Relaxed structures from a DFT study of TiCl4 adsorbed on bare Al(111)

They can include metastable forms and reference structures, such as a clean host or a free molecule. Learned potentials proposed many of the starting structures, and made any amorphous part.

A slab (64 Al, 4 Cl and 1 Ti atoms), relaxed in r2SCAN+rVV10 with the first 32 atoms held:
69
Lattice="11.281 0 0 -5.6405 9.7697 0 0 0 28" pbc="T T F"
Al 0 1.628 5
Al 2.82 1.628 5
Al 5.641 1.628 5
Al 8.461 1.628 5
Al -1.41 4.071 5
Al 1.41 4.071 5
Al 4.23 4.071 5
Al 7.051 4.071 5
Al -2.82 6.513 5
Al 0 6.513 5
Al 2.82 6.513 5
Al 5.641 6.513 5
Al -4.23 8.956 5
Al -1.41 8.956 5
Al 1.41 8.956 5
Al 4.23 8.956 5
Al 1.41 0.814 7.303
Al 4.23 0.814 7.303
Al 7.051 0.814 7.303
Al 9.871 0.814 7.303
Al 0 3.257 7.303
Al 2.82 3.257 7.303
Al 5.641 3.257 7.303
Al 8.461 3.257 7.303
Al -1.41 5.699 7.303
Al 1.41 5.699 7.303
Al 4.23 5.699 7.303
Al 7.051 5.699 7.303
Al -2.82 8.141 7.303
Al 0 8.141 7.303
Al 2.82 8.141 7.303
Al 5.641 8.141 7.303
Al 2.798 0.013 9.59
Al 5.621 0 9.588
Al -1.417 2.463 9.6
Al 1.402 2.478 9.611
Al 4.207 2.46 9.59
Al 7.037 2.458 9.581
Al -2.81 4.916 9.635
Al -0.001 4.872 9.641
Al 2.772 4.88 9.624
Al 5.619 4.905 9.598
Al -4.221 7.319 9.616
Al -1.447 7.311 9.632
Al 1.395 7.322 9.6
Al 4.229 7.331 9.601
Al 2.81 9.767 9.604
Al 5.629 9.767 9.589
Al 0.012 1.58 11.865
Al 2.809 1.643 11.895
Al 5.623 1.639 11.898
Al 8.43 1.596 11.867
Al 4.204 4.085 11.903
Al 7.011 4.074 11.871
Al 0.024 6.542 11.881
Al 2.851 6.534 11.889
Al 5.658 6.514 11.916
Al -4.211 8.94 11.905
Al 4.237 8.948 11.92
Al -1.418 8.987 11.879
Al 1.408 8.968 11.905
Al -1.457 3.973 12.025
Al 1.368 4.091 12.272
Al -2.758 6.493 12.279
Ti -0.512 5.461 14.223
Cl -1.754 3.467 14.586
Cl 1.494 4.058 14.588
Cl -2.692 6.611 14.58
Cl 0.526 7.175 15.262

A slab (64 Al, 4 Cl and 1 Ti atoms), relaxed in r2SCAN+rVV10 with the first 32 atoms held:
69
Lattice="11.281 0 0 -5.6405 9.7697 0 0 0 28" pbc="T T F"
Al 0 1.628 5
Al 2.82 1.628 5
Al 5.641 1.628 5
Al 8.461 1.628 5
Al -1.41 4.071 5
Al 1.41 4.071 5
Al 4.23 4.071 5
Al 7.051 4.071 5
Al -2.82 6.513 5
Al 0 6.513 5
Al 2.82 6.513 5
Al 5.641 6.513 5
Al -4.23 8.956 5
Al -1.41 8.956 5
Al 1.41 8.956 5
Al 4.23 8.956 5
Al 1.41 0.814 7.303
Al 4.23 0.814 7.303
Al 7.051 0.814 7.303
Al 9.871 0.814 7.303
Al 0 3.257 7.303
Al 2.82 3.257 7.303
Al 5.641 3.257 7.303
Al 8.461 3.257 7.303
Al -1.41 5.699 7.303
Al 1.41 5.699 7.303
Al 4.23 5.699 7.303
Al 7.051 5.699 7.303
Al -2.82 8.141 7.303
Al 0 8.141 7.303
Al 2.82 8.141 7.303
Al 5.641 8.141 7.303
Al 5.631 0.006 9.626
Al 11.275 -0.001 9.606
Al 1.397 2.439 9.598
Al 4.234 2.418 9.61
Al 7.025 2.408 9.616
Al 9.869 2.443 9.604
Al 0.007 4.907 9.617
Al 2.815 4.876 9.594
Al 5.626 4.87 9.582
Al 8.454 4.876 9.6
Al -1.388 7.317 9.63
Al 1.392 7.313 9.625
Al 4.225 7.32 9.583
Al 7.039 7.329 9.584
Al -2.837 9.768 9.585
Al 2.819 9.752 9.589
Al -0.003 1.634 11.929
Al 2.77 1.645 11.885
Al 8.496 1.647 11.888
Al 4.227 4.045 11.891
Al 7.038 4.049 11.885
Al -1.409 4.095 11.906
Al 1.406 4.095 11.905
Al -2.843 6.495 11.88
Al 2.848 6.495 11.888
Al 5.636 6.499 11.896
Al -4.263 8.946 11.916
Al 4.257 8.939 11.913
Al -1.473 8.952 11.891
Al 1.465 8.957 11.902
Al 5.626 1.559 12.236
Al 0.012 6.575 12.278
Ti -0.006 8.995 14.186
Cl 5.599 1.686 14.533
Cl 0.038 6.532 14.569
Cl -2.183 8.961 14.94
Cl 2.179 9.031 14.924

A slab (64 Al, 4 Cl and 1 Ti atoms), relaxed in r2SCAN+rVV10 with the first 32 atoms held:
69
Lattice="11.281 0 0 -5.6405 9.7697 0 0 0 28" pbc="T T F"
Al 0 1.628 5
Al 2.82 1.628 5
Al 5.641 1.628 5
Al 8.461 1.628 5
Al -1.41 4.071 5
Al 1.41 4.071 5
Al 4.23 4.071 5
Al 7.051 4.071 5
Al -2.82 6.513 5
Al 0 6.513 5
Al 2.82 6.513 5
Al 5.641 6.513 5
Al -4.23 8.956 5
Al -1.41 8.956 5
Al 1.41 8.956 5
Al 4.23 8.956 5
Al 1.41 0.814 7.303
Al 4.23 0.814 7.303
Al 7.051 0.814 7.303
Al 9.871 0.814 7.303
Al 0 3.257 7.303
Al 2.82 3.257 7.303
Al 5.641 3.257 7.303
Al 8.461 3.257 7.303
Al -1.41 5.699 7.303
Al 1.41 5.699 7.303
Al 4.23 5.699 7.303
Al 7.051 5.699 7.303
Al -2.82 8.141 7.303
Al 0 8.141 7.303
Al 2.82 8.141 7.303
Al 5.641 8.141 7.303
Al 0.017 0.04 9.616
Al 2.835 0.011 9.589
Al 5.644 0.008 9.582
Al 8.467 0.02 9.582
Al 1.401 2.447 9.626
Al -1.387 2.452 9.611
Al 4.232 2.465 9.625
Al 7.056 2.452 9.594
Al -2.824 4.898 9.598
Al -0.007 4.9 9.586
Al 2.841 4.872 9.632
Al 5.625 4.868 9.617
Al -4.232 7.329 9.602
Al -1.413 7.333 9.606
Al 1.403 7.336 9.584
Al 4.234 7.338 9.6
Al 2.848 1.579 11.907
Al 5.67 1.614 11.886
Al 8.482 1.645 11.891
Al -1.45 4.107 11.885
Al 1.382 4.127 11.888
Al 7.027 4.062 11.904
Al -2.827 6.513 11.928
Al -0.008 6.546 11.917
Al 2.824 6.542 11.881
Al 5.619 6.5 11.904
Al -4.23 8.915 11.886
Al -1.382 8.941 11.911
Al 1.42 8.968 11.896
Al 4.242 8.977 11.886
Al 0.053 1.675 12.236
Al 4.182 4.03 12.278
Ti 2.069 2.853 14.185
Cl -0.072 1.638 14.533
Cl 4.228 4.039 14.569
Cl 3.143 0.929 14.887
Cl 1.013 4.738 14.972

A slab (64 Al, 4 Cl and 1 Ti atoms), relaxed in r2SCAN+rVV10 with the first 32 atoms held:
69
Lattice="11.281 0 0 -5.6405 9.7697 0 0 0 28" pbc="T T F"
Al 0 1.628 5
Al 2.82 1.628 5
Al 5.641 1.628 5
Al 8.461 1.628 5
Al -1.41 4.071 5
Al 1.41 4.071 5
Al 4.23 4.071 5
Al 7.051 4.071 5
Al -2.82 6.513 5
Al 0 6.513 5
Al 2.82 6.513 5
Al 5.641 6.513 5
Al -4.23 8.956 5
Al -1.41 8.956 5
Al 1.41 8.956 5
Al 4.23 8.956 5
Al 1.41 0.814 7.303
Al 4.23 0.814 7.303
Al 7.051 0.814 7.303
Al 9.871 0.814 7.303
Al 0 3.257 7.303
Al 2.82 3.257 7.303
Al 5.641 3.257 7.303
Al 8.461 3.257 7.303
Al -1.41 5.699 7.303
Al 1.41 5.699 7.303
Al 4.23 5.699 7.303
Al 7.051 5.699 7.303
Al -2.82 8.141 7.303
Al 0 8.141 7.303
Al 2.82 8.141 7.303
Al 5.641 8.141 7.303
Al 2.803 0.011 9.618
Al 5.625 0.01 9.611
Al 8.453 0.003 9.616
Al 11.269 0.005 9.626
Al 1.4 2.448 9.622
Al 7.033 2.45 9.61
Al 9.863 2.446 9.605
Al 4.214 2.451 9.621
Al -0.007 4.889 9.606
Al 2.81 4.89 9.623
Al 5.622 4.893 9.617
Al 8.446 4.893 9.601
Al -1.424 7.336 9.603
Al 1.402 7.331 9.606
Al 4.219 7.335 9.626
Al 7.033 7.337 9.611
Al -0.015 1.636 11.946
Al 5.62 1.639 11.942
Al 8.442 1.635 11.922
Al -1.428 4.079 11.925
Al 1.395 4.078 11.948
Al 7.029 4.08 11.929
Al -2.841 6.523 11.928
Al -0.017 6.522 11.931
Al 2.805 6.52 11.947
Al 5.619 6.524 11.948
Al -4.251 8.966 11.949
Al -1.43 8.967 11.931
Al 1.393 8.966 11.924
Al 2.801 1.639 11.959
Al 4.211 4.08 11.958
Al 4.214 8.964 11.961
Cl -1.505 3.632 15.161
Cl -3.297 6.732 15.228
Cl 0.283 6.729 15.152
Ti -1.494 5.691 15.964
Cl -1.443 5.665 18.147

The free adsorbate (4 Cl and 1 Ti atoms), relaxed in r2SCAN+rVV10:
5
pbc="F F F"
Ti 0 0 0
Cl -0.033 1.765 -1.266
Cl 0.025 -1.783 -1.24
Cl 1.778 0.038 1.247
Cl -1.77 -0.02 1.259

A slab (64 Al, 4 Cl and 1 Ti atoms), relaxed in rev-vdW-DF2 with the first 32 atoms held:
69
Lattice="11.4311 0 0 -5.7155 9.8996 0 0 0 28.3724" pbc="T T F"
Al 0 1.65 5.066
Al 2.857 1.65 5.066
Al 5.716 1.65 5.066
Al 8.573 1.65 5.066
Al -1.429 4.125 5.066
Al 1.429 4.125 5.066
Al 4.286 4.125 5.066
Al 7.145 4.125 5.066
Al -2.857 6.6 5.066
Al 0 6.6 5.066
Al 2.857 6.6 5.066
Al 5.716 6.6 5.066
Al -4.286 9.075 5.066
Al -1.429 9.075 5.066
Al 1.429 9.075 5.066
Al 4.286 9.075 5.066
Al 1.429 0.825 7.4
Al 4.286 0.825 7.4
Al 7.145 0.825 7.4
Al 10.002 0.825 7.4
Al 0 3.3 7.4
Al 2.858 3.3 7.4
Al 5.716 3.3 7.4
Al 8.573 3.3 7.4
Al -1.429 5.775 7.4
Al 1.429 5.775 7.4
Al 4.286 5.775 7.4
Al 7.145 5.775 7.4
Al -2.857 8.249 7.4
Al 0 8.249 7.4
Al 2.858 8.249 7.4
Al 5.716 8.249 7.4
Al 4.297 2.44 9.725
Al 7.128 2.435 9.742
Al -1.418 2.464 9.731
Al 1.423 2.466 9.726
Al 2.859 4.931 9.725
Al 5.708 4.921 9.716
Al 8.579 4.929 9.733
Al 0.027 4.969 9.742
Al 4.296 7.403 9.696
Al 7.145 7.417 9.707
Al -5.702 9.892 9.721
Al -2.862 9.893 9.701
Al 2.857 9.865 9.735
Al -1.385 7.401 9.755
Al 1.422 7.427 9.773
Al 0.022 9.897 9.765
Al 2.833 1.651 12.034
Al 2.922 6.54 12.043
Al -2.849 6.562 12.042
Al -1.464 9.042 12.012
Al 4.389 9.035 12.038
Al 0.025 1.645 12.092
Al 8.64 1.673 12.054
Al 4.32 4.047 12.06
Al 1.445 4.144 12.082
Al 7.151 4.071 12.069
Al -1.392 4.161 12.079
Al 5.749 6.551 12.052
Al -4.272 9.041 12.08
Al 1.634 9.05 12.268
Al 5.747 1.517 12.41
Al 0.048 6.669 12.471
Ti -0.184 9.058 14.332
Cl 5.623 1.599 14.74
Cl -0.046 6.63 14.801
Cl 2.18 9.08 14.783
Cl -2.357 9.054 15.089

A slab (64 Al, 4 Cl and 1 Ti atoms), relaxed in vdW-DF2 with the first 32 atoms held:
69
Lattice="11.5698 0 0 -5.7849 10.0198 0 0 0 28.7168" pbc="T T F"
Al 0 1.67 5.128
Al 2.892 1.67 5.128
Al 5.785 1.67 5.128
Al 8.678 1.67 5.128
Al -1.446 4.175 5.128
Al 1.446 4.175 5.128
Al 4.338 4.175 5.128
Al 7.231 4.175 5.128
Al -2.892 6.68 5.128
Al 0 6.68 5.128
Al 2.892 6.68 5.128
Al 5.785 6.68 5.128
Al -4.338 9.185 5.128
Al -1.446 9.185 5.128
Al 1.446 9.185 5.128
Al 4.338 9.185 5.128
Al 1.446 0.835 7.49
Al 4.338 0.835 7.49
Al 7.231 0.835 7.49
Al 10.124 0.835 7.49
Al 0 3.34 7.49
Al 2.892 3.34 7.49
Al 5.785 3.34 7.49
Al 8.678 3.34 7.49
Al -1.446 5.845 7.49
Al 1.446 5.845 7.49
Al 4.338 5.845 7.49
Al 7.231 5.845 7.49
Al -2.892 8.349 7.49
Al 0 8.349 7.49
Al 2.892 8.349 7.49
Al 5.785 8.349 7.49
Al 1.449 2.481 9.828
Al 4.354 2.476 9.819
Al 0.024 5.021 9.838
Al 2.898 4.992 9.831
Al 5.785 4.984 9.836
Al -4.325 7.502 9.828
Al 4.35 7.495 9.812
Al -5.772 10.002 9.844
Al -2.877 10 9.835
Al 5.786 -0.001 9.935
Al -1.431 2.482 9.85
Al 7.217 2.46 9.85
Al -2.874 4.987 9.864
Al -1.398 7.501 9.889
Al 1.437 7.499 9.864
Al 2.896 9.982 9.851
Al 0.041 1.645 12.232
Al 2.907 1.651 12.175
Al 8.738 1.662 12.221
Al 4.381 4.101 12.201
Al 7.248 4.103 12.24
Al -1.393 4.181 12.238
Al 1.482 4.171 12.199
Al -2.86 6.623 12.222
Al 2.945 6.631 12.179
Al 5.821 6.634 12.204
Al -4.319 9.137 12.22
Al 4.402 9.132 12.217
Al -1.453 9.116 12.309
Al 1.52 9.124 12.299
Al 5.794 1.551 12.736
Al 0.078 6.642 12.832
Ti 0.046 9.108 14.718
Cl 5.765 1.646 15.049
Cl 0.135 6.557 15.139
Cl 2.252 9.19 15.498
Cl -2.134 9.054 15.551

The free adsorbate (4 Cl and 1 Ti atoms), relaxed in rev-vdW-DF2:
5
pbc="F F F"
Ti 0 0 0
Cl 1.573 -1.18 -0.94
Cl 0.663 2.066 0.199
Cl -0.439 -0.815 1.973
Cl -1.797 -0.071 -1.232

The free adsorbate (4 Cl and 1 Ti atoms), relaxed in vdW-DF2:
5
pbc="F F F"
Ti 0 0 0.001
Cl 1.596 -1.198 -0.955
Cl 0.673 2.098 0.202
Cl -0.446 -0.828 2.004
Cl -1.823 -0.072 -1.251
